Relaxed structures: P21/c MoO2(100) on P42/mnm TaO2(100)

1 cell of MoO2(100) on 2 of TaO2(100), with [010] along [010]; the film is strained by +1.7% and +1.2% in the plane and −1.1% along its normal. The learned potential PET-MAD placed the film on the substrate, for up to three pairs of terminations. DFT then relaxed up to 6 Å on each side of the interface, with the rest of the substrate held and the rest of the film rigid, and the same atoms of each slab alone.

The interface (12 Mo, 44 O and 10 Ta atoms), relaxed in r2SCAN+rVV10:
66
Lattice="0 4.948 0 -5.7068 0 0 0 0 40.32" pbc="T T F"
O -4.277 0.385 7.201
O -1.423 0.385 7.201
Ta -5.702 4.895 8.437
Ta -2.848 4.895 8.437
O -4.277 3.616 9.13
O -1.424 3.616 9.13
O -2.858 1.283 9.788
O -0.004 1.283 9.788
Ta -4.281 2.454 10.814
Ta -1.427 2.454 10.814
O -2.858 3.616 11.783
O -0.004 3.616 11.783
O -4.283 1.103 12.234
O -1.429 1.103 12.234
Ta -2.853 0 13.279
Ta 0 0 13.279
O -1.415 3.824 14.243
O -4.291 3.824 14.259
O -2.847 1.372 14.654
O -0.014 1.394 14.715
Ta -1.53 2.507 15.741
Ta -4.201 2.447 15.79
O 0 3.575 16.669
O -2.887 3.706 16.697
O -4.29 1.117 17.236
O -1.369 1.15 17.183
Ta -0.056 4.915 18.186
Ta -2.749 0.056 18.26
O -1.426 3.687 19.058
O -4.252 3.911 19.072
O -0.065 1.071 19.847
O -2.87 1.143 19.864
Mo -1.418 2.405 20.774
Mo -4.286 4.855 20.886
O -5.621 3.579 21.377
O -2.759 3.662 21.382
O -1.797 1.251 22.346
O -4.653 1.063 22.41
Mo -0.284 2.429 22.965
Mo -3.111 4.822 22.995
O -4.314 3.392 23.731
O -1.451 3.855 23.719
O -3.082 0.918 24.767
O -0.239 1.402 24.76
Mo -4.239 2.354 25.52
Mo -1.391 4.912 25.519
O -2.657 3.471 26.07
O -5.522 3.792 26.067
O -1.818 0.993 27.155
O -4.68 1.315 27.152
Mo -3.099 2.434 27.701
Mo -0.244 4.826 27.698
O -1.389 3.365 28.468
O -4.241 3.895 28.468
O -0.175 0.913 29.523
O -3.028 1.397 29.52
Mo -1.339 2.31 30.247
Mo -4.192 4.944 30.248
O -5.461 3.476 30.789
O -2.608 3.781 30.783
O -1.712 1.291 31.948
O -4.563 1.017 31.954
Mo -0.162 2.558 32.397
Mo -3.017 4.693 32.395
O -4.275 3.519 33.108
O -1.422 3.736 33.107

The strained slab of P21/c MoO2(100) alone (12 Mo and 24 O atoms), relaxed in r2SCAN+rVV10:
36
Lattice="0 4.948 0 -5.7068 0 0 0 0 26.88" pbc="T T F"
O -0.221 1.058 6.957
O -3.074 1.294 6.957
Mo -4.275 0.099 7.684
Mo -1.421 2.253 7.685
O -5.595 3.507 8.108
O -2.742 3.793 8.107
O -4.713 1.021 9.285
O -1.86 1.331 9.286
Mo -0.276 2.489 9.815
Mo -3.129 4.811 9.814
O -4.29 3.393 10.537
O -1.439 3.908 10.535
O -3.089 0.904 11.602
O -0.235 1.446 11.601
Mo -1.376 4.928 12.349
Mo -4.225 2.37 12.35
O -2.643 3.487 12.9
O -5.507 3.808 12.897
O -1.803 1.009 13.985
O -4.665 1.331 13.982
Mo -3.085 2.45 14.531
Mo -0.23 4.843 14.528
O -1.374 3.381 15.298
O -4.226 3.912 15.298
O -3.014 1.413 16.349
O -0.16 0.929 16.353
Mo -4.178 0.013 17.078
Mo -1.324 2.326 17.077
O -5.447 3.492 17.619
O -2.593 3.797 17.613
O -4.549 1.034 18.784
O -1.698 1.307 18.778
Mo -0.148 2.575 19.227
Mo -3.002 4.71 19.225
O -4.261 3.536 19.938
O -1.407 3.753 19.937
